Relaxed structures from a DFT study of interstitial Ni at the threading screw (c-type) dislocation in GaN (P63mc)

They can include metastable forms and reference structures, such as a clean host or a free molecule. Learned potentials proposed many of the starting structures, and made any amorphous part.

The defect in the dipole's cell (Ga336N336Ni, charge +2, net moment 2 μB), relaxed in r2SCAN:
673
Lattice="17.5781 -19.2567 2.5678 20.6375 19.2567 -2.5087 0 0 10.3674" pbc="T T T"
N 15.399 13.28 -1.381
N 16.973 10.527 -1.337
N 23.312 10.572 -1.307
N 24.898 13.334 -1.288
N 20.141 10.553 -1.243
N 18.551 13.312 -1.176
N 21.724 13.327 -1.154
N 23.299 16.094 -0.977
Ga 13.753 8.692 -0.917
Ga 26.519 8.737 -0.893
N 20.127 16.082 -0.928
Ga 15.355 11.434 -0.794
Ga 15.349 5.949 -0.665
Ga 24.905 6.012 -0.694
Ga 16.946 8.696 -0.686
Ga 23.323 8.738 -0.675
Ga 24.924 11.48 -0.733
Ga 20.135 8.717 -0.604
Ga 18.539 11.455 -0.614
Ga 21.73 11.473 -0.595
Ga 16.943 14.199 -0.552
Ga 18.542 5.962 -0.522
Ga 21.728 5.98 -0.53
Ga 23.322 14.221 -0.501
Ga 23.313 3.244 -0.38
Ga 20.132 14.209 -0.446
Ga 16.955 3.213 -0.343
Ga 20.14 3.224 -0.302
N 4.252 3.236 -0.232
Ga 18.539 16.951 -0.211
Ga 21.713 16.962 -0.206
Ga 12.205 0.481 0
Ga 15.384 0.469 -0.028
Ga 18.561 0.469 -0.02
Ga 21.721 0.481 -0.022
N 7.496 3.223 0.081
N 32.807 3.22 0.062
N 9.278 0.373 0.247
Ga 23.375 -2.273 0.344
Ga 2.633 2.288 0.252
Ga 5.824 2.285 0.377
Ga 34.461 2.264 0.438
N 28.286 -3.186 0.488
Ga 13.827 -2.283 0.46
N 9.051 5.943 0.511
N 31.231 5.976 0.495
Ga 26.576 -2.277 0.583
Ni 29.636 0.106 0.733
N 29.558 3.246 0.679
N 10.618 8.695 0.696
N 29.658 8.742 0.737
Ga 24.973 -5.032 0.766
N 8.951 -3.145 0.776
Ga 31.249 2.387 0.823
N 10.731 3.208 0.827
N 7.431 -5.92 0.919
Ga 12.246 -5.03 0.895
Ga 10.644 -2.269 0.917
Ga 9.044 2.388 0.891
Ga 7.392 5.033 0.886
Ga 32.882 5.051 0.882
N 28.053 5.992 0.924
N 12.22 5.939 0.972
N 13.792 8.69 1.038
Ga 10.652 -7.769 1.139
Ga 26.563 -7.797 1.075
N 26.481 8.747 1.062
Ga 28.152 -5.026 1.183
N 31.434 -3.214 1.185
Ga 8.983 7.777 1.153
N 15.394 11.429 1.159
N 24.897 11.505 1.222
N 5.819 -3.161 1.325
N 26.448 3.251 1.308
Ga 29.694 5.071 1.332
N 15.372 5.918 1.29
N 24.881 5.988 1.259
N 16.965 8.683 1.267
N 20.135 8.711 1.349
N 23.304 8.737 1.278
N 18.552 11.466 1.34
Ga 29.739 -7.807 1.449
Ga 9.064 -4.99 1.359
N 13.797 3.137 1.428
Ga 10.582 5.032 1.399
N 18.549 5.933 1.432
N 21.721 5.955 1.424
N 21.721 11.488 1.358
N 16.974 14.225 1.402
Ga 7.477 -7.768 1.496
N 27.911 0.514 1.466
Ga 12.164 7.784 1.536
Ga 28.11 7.827 1.544
N 20.136 14.24 1.507
N 23.308 14.257 1.454
N 34.54 -3.175 1.553
Ga 29.839 -2.291 1.637
N 16.967 3.165 1.613
N 23.312 3.195 1.575
Ga 13.757 10.527 1.648
Ga 31.35 -5.08 1.699
N 7.176 -0.372 1.691
N 20.145 3.181 1.653
Ga 26.52 10.577 1.714
N 18.546 16.995 1.743
N 21.714 17.003 1.749
Ga 5.876 -5.032 1.789
N 4.178 -0.392 1.825
Ga 28.059 2.351 1.826
Ga 26.504 5.106 1.805
Ga 15.349 7.779 1.835
Ga 24.919 7.834 1.839
Ga 7.399 -2.263 1.9
N 1.049 -0.411 1.874
N 33.039 -0.361 1.926
N 15.403 0.396 1.928
N 18.576 0.418 1.935
N 21.752 0.426 1.933
N 24.926 0.419 1.885
Ga 13.755 5.03 1.863
Ga 16.955 10.519 1.895
Ga 23.329 10.57 1.925
Ga 15.377 13.236 1.856
Ga 24.926 13.322 1.941
N 36.131 -0.415 1.951
N 12.24 0.302 1.956
Ga 12.225 2.237 2.047
Ga 18.546 7.788 1.989
Ga 21.734 7.81 1.99
Ga 20.139 10.548 1.988
Ga 16.951 5.041 2.085
Ga 20.142 5.052 2.143
Ga 23.327 5.069 2.059
Ga 18.545 13.284 2.053
Ga 21.732 13.304 2.077
Ga 4.25 -2.282 2.203
N 20.2 -2.329 2.233
Ga 32.949 -2.285 2.202
Ga 24.917 2.326 2.223
N 2.629 2.35 2.208
N 15.394 -16.031 2.341
N 18.612 -16.024 2.272
N 17.01 -2.337 2.256
N 23.397 -2.33 2.3
N 30.237 -0.424 2.272
Ga 8.798 0.351 2.33
Ga 15.382 2.289 2.302
N 5.812 2.373 2.326
Ga 20.13 16.039 2.302
Ga 23.321 16.055 2.251
N 13.831 -2.358 2.412
Ga 18.56 2.299 2.374
Ga 21.74 2.31 2.362
N 34.471 2.354 2.4
N 17.004 -13.289 2.518
N 20.215 -13.287 2.521
N 18.609 -5.073 2.467
N 21.806 -5.069 2.512
N 18.609 -10.55 2.608
N 17.01 -7.812 2.623
N 20.211 -7.811 2.607
N 15.415 -5.078 2.569
N 26.624 -2.341 2.552
Ga 26.545 -0.411 2.634
Ga 2.616 0.462 2.61
Ga 5.718 0.471 2.609
N 13.797 -13.284 2.674
N 23.427 -13.297 2.7
N 21.816 -10.552 2.684
N 15.406 -10.549 2.689
N 23.41 -7.808 2.746
N 25.002 -5.06 2.719
Ga 13.848 -0.461 2.733
Ga 17 -0.455 2.678
Ga 20.169 -0.448 2.672
Ga 23.341 -0.437 2.678
Ga 34.601 0.454 2.746
Ga 37.7 0.457 2.696
Ga 17.019 -16.973 2.83
N 13.812 -7.811 2.79
N 12.228 -5.083 2.847
N 31.295 2.466 2.755
N 7.428 5.047 2.84
N 32.868 5.117 2.835
N 25.014 -10.561 2.916
N 12.202 -10.532 2.916
N 10.681 -2.393 2.881
Ga 31.692 0.624 2.904
N 8.971 2.248 2.863
N 26.596 -7.816 3.03
Ga 15.443 -3.211 3.047
Ga 18.61 -3.204 2.955
Ga 21.79 -3.196 2.984
Ga 4.205 3.213 2.995
Ga 15.423 -14.222 3.15
Ga 18.61 -14.22 3.076
N 10.61 -7.765 3.095
N 28.187 -5.091 3.137
Ga 24.979 -3.172 3.144
Ga 10.758 -0.517 3.073
N 9.03 7.76 3.11
Ga 21.793 -14.221 3.16
Ga 17.018 -11.468 3.245
Ga 20.201 -11.466 3.244
Ga 17.026 -5.961 3.19
Ga 20.203 -5.955 3.166
Ga 15.432 -8.715 3.339
Ga 18.612 -8.713 3.252
Ga 21.793 -8.711 3.317
Ga 23.381 -5.949 3.293
N 9.011 -4.982 3.32
Ga 12.305 -3.238 3.342
Ga 7.375 3.175 3.295
Ga 32.941 3.268 3.304
N 29.643 5.048 3.289
Ga 13.833 -11.458 3.398
Ga 23.381 -11.472 3.406
N 29.784 -7.81 3.405
Ga 13.853 -5.971 3.372
N 10.628 4.969 3.36
Ga 24.967 -8.722 3.532
N 7.434 -7.745 3.454
N 12.205 7.749 3.494
N 28.069 7.807 3.5
Ga 12.24 -8.698 3.57
Ga 26.539 -5.974 3.592
N 31.423 -5.115 3.646
N 29.876 -2.561 3.583
N 13.792 10.522 3.604
Ga 10.652 -11.45 3.691
Ga 10.656 -5.931 3.721
N 5.845 -4.974 3.747
Ga 28.139 -3.274 3.701
Ga 8.979 5.925 3.736
Ga 31.296 5.967 3.722
N 26.487 10.573 3.669
N 27.988 2.283 3.776
N 13.797 4.986 3.82
N 26.464 5.063 3.757
N 15.379 7.762 3.79
N 24.894 7.815 3.793
N 16.968 10.532 3.848
N 15.379 13.293 3.808
Ga 9.064 -8.685 3.901
Ga 28.146 -8.723 3.868
N 7.431 -2.165 3.86
Ga 29.669 3.225 3.898
N 18.555 7.778 3.942
N 21.725 7.798 3.943
Ga 10.572 8.692 3.923
N 20.139 10.555 3.941
N 23.311 10.571 3.878
N 24.895 13.335 3.896
Ga 29.745 -5.983 4.036
Ga 9.075 -3.166 3.981
N 12.243 2.184 3.995
Ga 10.58 3.153 4.022
N 16.968 5.01 4.038
N 23.305 5.043 4.012
Ga 29.702 8.73 3.965
N 18.545 13.314 4.007
N 21.72 13.329 4.031
Ga 7.477 -5.927 4.147
N 32.975 -2.261 4.149
Ga 29.855 -0.704 4.142
N 20.14 5.026 4.096
N 4.256 -2.231 4.159
N 24.876 2.285 4.176
Ga 12.16 5.935 4.2
Ga 28.109 5.986 4.158
N 23.292 16.096 4.207
N 15.383 2.246 4.255
N 18.558 2.263 4.328
N 21.727 2.274 4.315
Ga 13.753 8.693 4.266
Ga 26.519 8.737 4.292
N 20.114 16.086 4.258
Ga 31.403 -3.349 4.421
Ga 15.348 11.441 4.391
N 5.857 0.531 4.543
Ga 26.492 3.271 4.527
Ga 15.35 5.95 4.518
Ga 24.913 6 4.491
Ga 16.944 8.699 4.498
Ga 23.324 8.735 4.509
Ga 24.923 11.48 4.452
Ga 5.892 -3.179 4.551
N 16.971 -0.491 4.632
N 20.154 -0.485 4.626
N 23.314 -0.484 4.63
N 26.435 -0.469 4.617
N 2.653 0.502 4.563
Ga 20.135 8.718 4.58
Ga 18.536 11.457 4.571
Ga 21.729 11.473 4.589
Ga 16.935 14.2 4.63
N 13.767 -0.504 4.689
N 34.516 0.482 4.703
N 37.686 0.494 4.651
Ga 13.755 3.206 4.652
Ga 18.543 5.963 4.662
Ga 21.73 5.98 4.654
Ga 20.126 14.211 4.738
Ga 23.319 14.222 4.683
N 17.021 -16.914 4.787
Ga 34.526 -3.236 4.774
N 31.369 0.449 4.814
Ga 28.023 0.543 4.802
Ga 16.957 3.213 4.84
Ga 23.321 3.245 4.803
N 18.594 -3.228 4.91
N 21.797 -3.227 4.941
Ga 7.495 -0.42 4.931
Ga 20.143 3.224 4.881
N 18.611 -14.173 5.03
N 15.388 -3.23 5.003
N 4.255 3.237 4.952
Ga 18.517 16.951 4.976
Ga 21.703 16.963 4.979
N 15.415 -14.17 5.105
N 21.806 -14.171 5.113
N 17.003 -5.965 5.144
N 20.208 -5.967 5.12
N 25.003 -3.227 5.106
Ga 1.068 -0.464 5.107
Ga 4.258 -0.454 5.061
N 10.455 -0.379 5.058
Ga 24.885 0.513 5.091
N 17.009 -11.438 5.198
N 20.21 -11.44 5.197
N 18.609 -8.703 5.205
N 23.413 -5.971 5.25
Ga 32.945 -0.523 5.194
Ga 36.113 -0.481 5.192
Ga 12.205 0.481 5.185
Ga 15.385 0.469 5.156
Ga 18.565 0.47 5.163
Ga 21.736 0.481 5.158
N 15.406 -8.698 5.293
N 21.813 -8.71 5.27
N 13.794 -5.96 5.328
N 12.166 -3.206 5.305
N 7.497 3.223 5.265
N 32.839 3.228 5.254
N 23.411 -11.458 5.359
N 13.811 -11.426 5.352
N 9.277 0.375 5.431
Ga 2.637 2.288 5.437
Ga 18.615 -16.044 5.501
N 12.199 -8.694 5.526
N 25.009 -8.73 5.489
Ga 17.006 -2.284 5.486
Ga 20.189 -2.28 5.461
Ga 23.371 -2.268 5.526
Ga 15.447 -16.042 5.567
N 10.61 -11.45 5.647
N 26.605 -5.979 5.551
Ga 13.827 -2.282 5.644
Ga 5.825 2.285 5.561
Ga 34.485 2.268 5.622
Ga 17.024 -13.292 5.748
N 10.589 -5.931 5.679
Ga 18.609 -5.035 5.697
Ga 21.791 -5.033 5.742
N 28.213 -3.221 5.66
Ga 26.545 -2.27 5.744
N 9.052 5.942 5.694
N 31.241 5.97 5.679
Ga 20.199 -13.293 5.751
Ga 18.611 -10.541 5.839
N 28.195 -8.736 5.825
Ga 20.203 -7.789 5.838
Ga 15.426 -5.037 5.8
Ga 13.855 -13.272 5.907
Ga 23.378 -13.306 5.928
Ga 15.432 -10.535 5.92
Ga 21.794 -10.545 5.914
N 9.019 -8.69 5.857
Ga 17.021 -7.787 5.854
Ga 24.968 -5.031 5.947
Ga 31.292 2.242 5.904
N 29.619 3.205 5.851
N 10.619 8.694 5.879
N 29.659 8.736 5.921
Ga 13.835 -7.787 6.021
Ga 23.385 -7.793 5.975
N 29.787 -5.966 5.994
N 8.95 -3.144 5.96
N 10.732 3.207 6.011
Ga 24.975 -10.562 6.145
Ga 12.243 -10.534 6.144
N 7.429 -5.919 6.103
Ga 12.245 -5.029 6.079
Ga 10.643 -2.269 6.102
Ga 9.045 2.388 6.076
Ga 7.392 5.033 6.07
Ga 32.885 5.035 6.071
N 28.073 5.968 6.113
N 12.221 5.939 6.155
N 13.793 8.69 6.221
N 26.487 8.737 6.246
Ga 10.651 -7.767 6.323
Ga 26.557 -7.803 6.258
Ga 8.984 7.776 6.337
N 15.39 11.437 6.343
Ga 28.128 -5.047 6.364
N 31.382 -3.186 6.351
N 24.898 5.966 6.443
N 24.899 11.502 6.406
Ga 9.063 -4.99 6.544
N 5.816 -3.159 6.51
N 26.487 3.187 6.478
Ga 29.72 5.032 6.508
N 15.373 5.918 6.474
N 16.965 8.686 6.451
N 20.137 8.71 6.533
N 23.31 8.729 6.462
N 18.552 11.466 6.523
N 21.723 11.485 6.541
Ga 29.737 -7.805 6.63
N 13.797 3.137 6.612
Ga 10.583 5.031 6.582
N 18.551 5.933 6.616
N 21.727 5.951 6.608
N 16.973 14.226 6.583
N 23.308 14.256 6.637
Ga 7.476 -7.767 6.681
N 34.515 -3.171 6.733
Ga 29.691 -2.303 6.664
Ga 12.165 7.784 6.72
Ga 28.115 7.811 6.726
N 20.135 14.24 6.691
N 28.2 0.37 6.801
N 16.969 3.165 6.797
N 20.149 3.18 6.837
N 23.328 3.187 6.761
Ga 13.759 10.526 6.833
Ga 31.323 -5.06 6.884
N 7.173 -0.37 6.876
Ga 26.522 10.571 6.897
N 18.537 16.995 6.928
N 21.711 17.003 6.933
Ga 5.875 -5.031 6.973
N 4.17 -0.391 7.01
Ga 28.128 2.323 6.96
Ga 13.756 5.03 7.047
Ga 26.523 5.069 6.974
Ga 15.35 7.779 7.019
Ga 24.926 7.82 7.02
Ga 15.37 13.248 7.035
Ga 7.397 -2.262 7.085
N 1.028 -0.409 7.061
N 36.073 -0.414 7.146
N 12.239 0.301 7.14
N 15.403 0.396 7.112
N 18.578 0.418 7.119
N 21.758 0.424 7.114
N 24.935 0.417 7.052
Ga 16.953 10.523 7.078
Ga 23.331 10.565 7.107
Ga 24.927 13.319 7.124
N 32.883 -0.396 7.156
N 29.457 -0.325 7.178
Ga 12.225 2.237 7.231
Ga 23.333 5.063 7.242
Ga 18.546 7.789 7.173
Ga 21.737 7.807 7.173
Ga 20.14 10.547 7.171
Ga 18.543 13.285 7.237
Ga 16.952 5.041 7.268
Ga 20.144 5.051 7.327
Ga 21.732 13.303 7.26
Ga 4.246 -2.282 7.388
N 17.011 -2.337 7.44
N 20.201 -2.329 7.417
Ga 32.901 -2.323 7.39
N 2.623 2.349 7.392
Ga 24.932 2.315 7.413
Ga 23.319 16.055 7.434
N 15.411 -16.024 7.523
N 18.619 -16.021 7.456
N 23.402 -2.331 7.486
Ga 8.795 0.351 7.517
Ga 15.383 2.289 7.486
Ga 21.745 2.308 7.544
N 5.809 2.373 7.51
Ga 20.126 16.041 7.485
N 13.832 -2.358 7.596
Ga 18.562 2.299 7.558
N 34.449 2.336 7.579
N 17.008 -13.286 7.703
N 20.216 -13.287 7.705
N 18.609 -5.072 7.651
N 21.806 -5.07 7.696
N 26.626 -2.384 7.719
N 18.61 -10.549 7.792
N 17.01 -7.812 7.807
N 20.211 -7.811 7.791
N 15.415 -5.078 7.753
Ga 26.486 -0.474 7.797
Ga 2.604 0.462 7.794
Ga 5.713 0.471 7.793
N 13.801 -13.283 7.863
N 23.428 -13.297 7.884
N 21.816 -10.552 7.868
N 15.407 -10.548 7.874
N 23.409 -7.811 7.929
N 24.999 -5.067 7.903
Ga 13.848 -0.461 7.916
Ga 17.001 -0.454 7.861
Ga 20.17 -0.448 7.855
Ga 23.341 -0.44 7.862
Ga 34.497 0.439 7.927
Ga 37.664 0.453 7.88
N 31.238 2.358 7.905
Ga 17.029 -16.972 8.015
N 13.812 -7.811 7.974
N 12.228 -5.084 8.031
Ga 31.35 0.486 7.953
N 8.969 2.25 8.047
N 7.427 5.048 8.023
N 32.846 5.065 8.027
N 25.014 -10.563 8.1
N 12.203 -10.533 8.1
Ga 18.611 -3.204 8.139
N 10.68 -2.394 8.066
N 26.594 -7.822 8.213
Ga 15.444 -3.211 8.231
Ga 21.792 -3.197 8.168
Ga 4.202 3.212 8.179
Ga 15.428 -14.22 8.335
Ga 18.612 -14.218 8.26
Ga 21.794 -14.221 8.345
N 10.61 -7.766 8.279
Ga 20.203 -5.955 8.35
N 28.184 -5.115 8.323
Ga 24.979 -3.185 8.338
Ga 10.756 -0.518 8.257
N 9.03 7.76 8.294
Ga 17.019 -11.467 8.429
Ga 20.202 -11.466 8.428
Ga 18.613 -8.712 8.436
Ga 17.026 -5.96 8.374
Ga 15.431 -8.715 8.524
Ga 21.792 -8.712 8.501
Ga 23.378 -5.953 8.477
N 9.011 -4.983 8.504
Ga 12.305 -3.238 8.526
Ga 7.373 3.176 8.478
Ga 32.878 3.19 8.459
N 10.627 4.97 8.543
N 29.641 5.03 8.47
Ga 13.833 -11.46 8.584
Ga 23.381 -11.473 8.59
N 29.786 -7.814 8.587
N 7.434 -7.748 8.638
Ga 13.853 -5.971 8.556
N 29.872 -2.553 8.612
Ga 24.965 -8.725 8.717
N 12.205 7.749 8.677
N 28.071 7.806 8.681
Ga 12.24 -8.7 8.754
Ga 26.533 -5.983 8.782
N 31.407 -5.088 8.835
N 13.794 10.52 8.789
Ga 10.654 -11.457 8.874
Ga 10.655 -5.933 8.904
N 5.845 -4.976 8.931
Ga 28.144 -3.309 8.88
N 27.938 2.337 8.908
N 26.453 5.079 8.928
Ga 8.978 5.926 8.92
Ga 31.291 5.954 8.903
N 26.489 10.573 8.852
N 7.43 -2.166 9.044
N 13.797 4.986 9.003
N 15.379 7.76 8.974
N 24.892 7.821 8.973
Ga 9.064 -8.69 9.085
Ga 28.147 -8.725 9.051
Ga 29.504 -0.8 9.076
Ga 29.648 3.212 9.088
N 18.556 7.777 9.125
N 21.725 7.798 9.126
Ga 10.572 8.693 9.107
Ga 29.703 8.728 9.148
Ga 29.747 -5.994 9.225
Ga 9.075 -3.167 9.164
N 12.242 2.183 9.178
Ga 10.579 3.153 9.205
N 16.967 5.01 9.222
N 23.304 5.042 9.196
Ga 7.477 -5.929 9.331
N 32.963 -2.277 9.337
N 4.255 -2.232 9.343
N 20.139 5.026 9.279
Ga 28.106 5.986 9.336
N 15.382 2.246 9.439
N 24.873 2.279 9.369
Ga 12.159 5.935 9.383
N 18.555 2.262 9.511
N 21.722 2.271 9.497
Ga 31.364 -3.312 9.609
Ga 5.891 -3.18 9.734
N 26.341 -0.533 9.729
N 2.647 0.501 9.746
N 5.856 0.53 9.726
Ga 26.459 3.319 9.722
N 16.968 -0.492 9.816
N 20.145 -0.487 9.808
N 23.29 -0.49 9.814
N 37.669 0.493 9.832
Ga 13.754 3.206 9.836
N 13.767 -0.505 9.872
N 31.188 0.312 9.945
N 34.468 0.484 9.872
Ga 27.752 0.695 9.933
N 17.009 -16.918 9.971
Ga 34.517 -3.238 9.963
N 18.594 -3.23 10.094
N 21.8 -3.23 10.124
Ga 7.494 -0.421 10.113
N 18.607 -14.176 10.214
N 15.388 -3.231 10.187
Ga 4.254 -0.454 10.243
N 10.457 -0.381 10.242
N 15.407 -14.183 10.29
N 21.804 -14.171 10.297
N 17.002 -5.968 10.328
N 20.208 -5.968 10.304
N 25.02 -3.229 10.301
Ga 1.058 -0.462 10.287
Ga 32.881 -0.514 10.339
Ga 24.848 0.499 10.298
N 17.006 -11.443 10.382
N 20.209 -11.441 10.381
N 18.608 -8.705 10.389
N 23.416 -5.971 10.434
Ga 36.084 -0.475 10.363
N 23.411 -11.457 10.544
N 13.804 -11.444 10.538
N 15.403 -8.705 10.477
N 21.813 -8.71 10.454
N 13.794 -5.962 10.512
N 12.167 -3.207 10.489
Ga 20.19 -2.282 10.645
Ga 18.606 -16.049 10.684
N 12.199 -8.699 10.71
N 25.013 -8.726 10.673
N 26.618 -5.969 10.74
Ga 17.006 -2.285 10.669
Ga 15.425 -16.058 10.751
N 10.609 -11.46 10.831
Ga 17.016 -13.3 10.931
Ga 20.196 -13.295 10.934
N 10.59 -5.932 10.863
Ga 18.608 -5.037 10.881
Ga 21.793 -5.035 10.926
Ga 18.608 -10.544 11.023
N 9.021 -8.693 11.04
N 28.197 -8.736 11.008
Ga 17.018 -7.791 11.038
Ga 20.202 -7.79 11.022
Ga 15.426 -5.038 10.983
Ga 13.836 -13.299 11.085
Ga 23.377 -13.306 11.111
Ga 15.426 -10.545 11.103
Ga 21.793 -10.546 11.098
Ga 13.834 -7.79 11.204
Ga 23.386 -7.793 11.159
N 29.799 -5.97 11.181
Ga 24.976 -10.559 11.329
Ga 12.24 -10.54 11.327
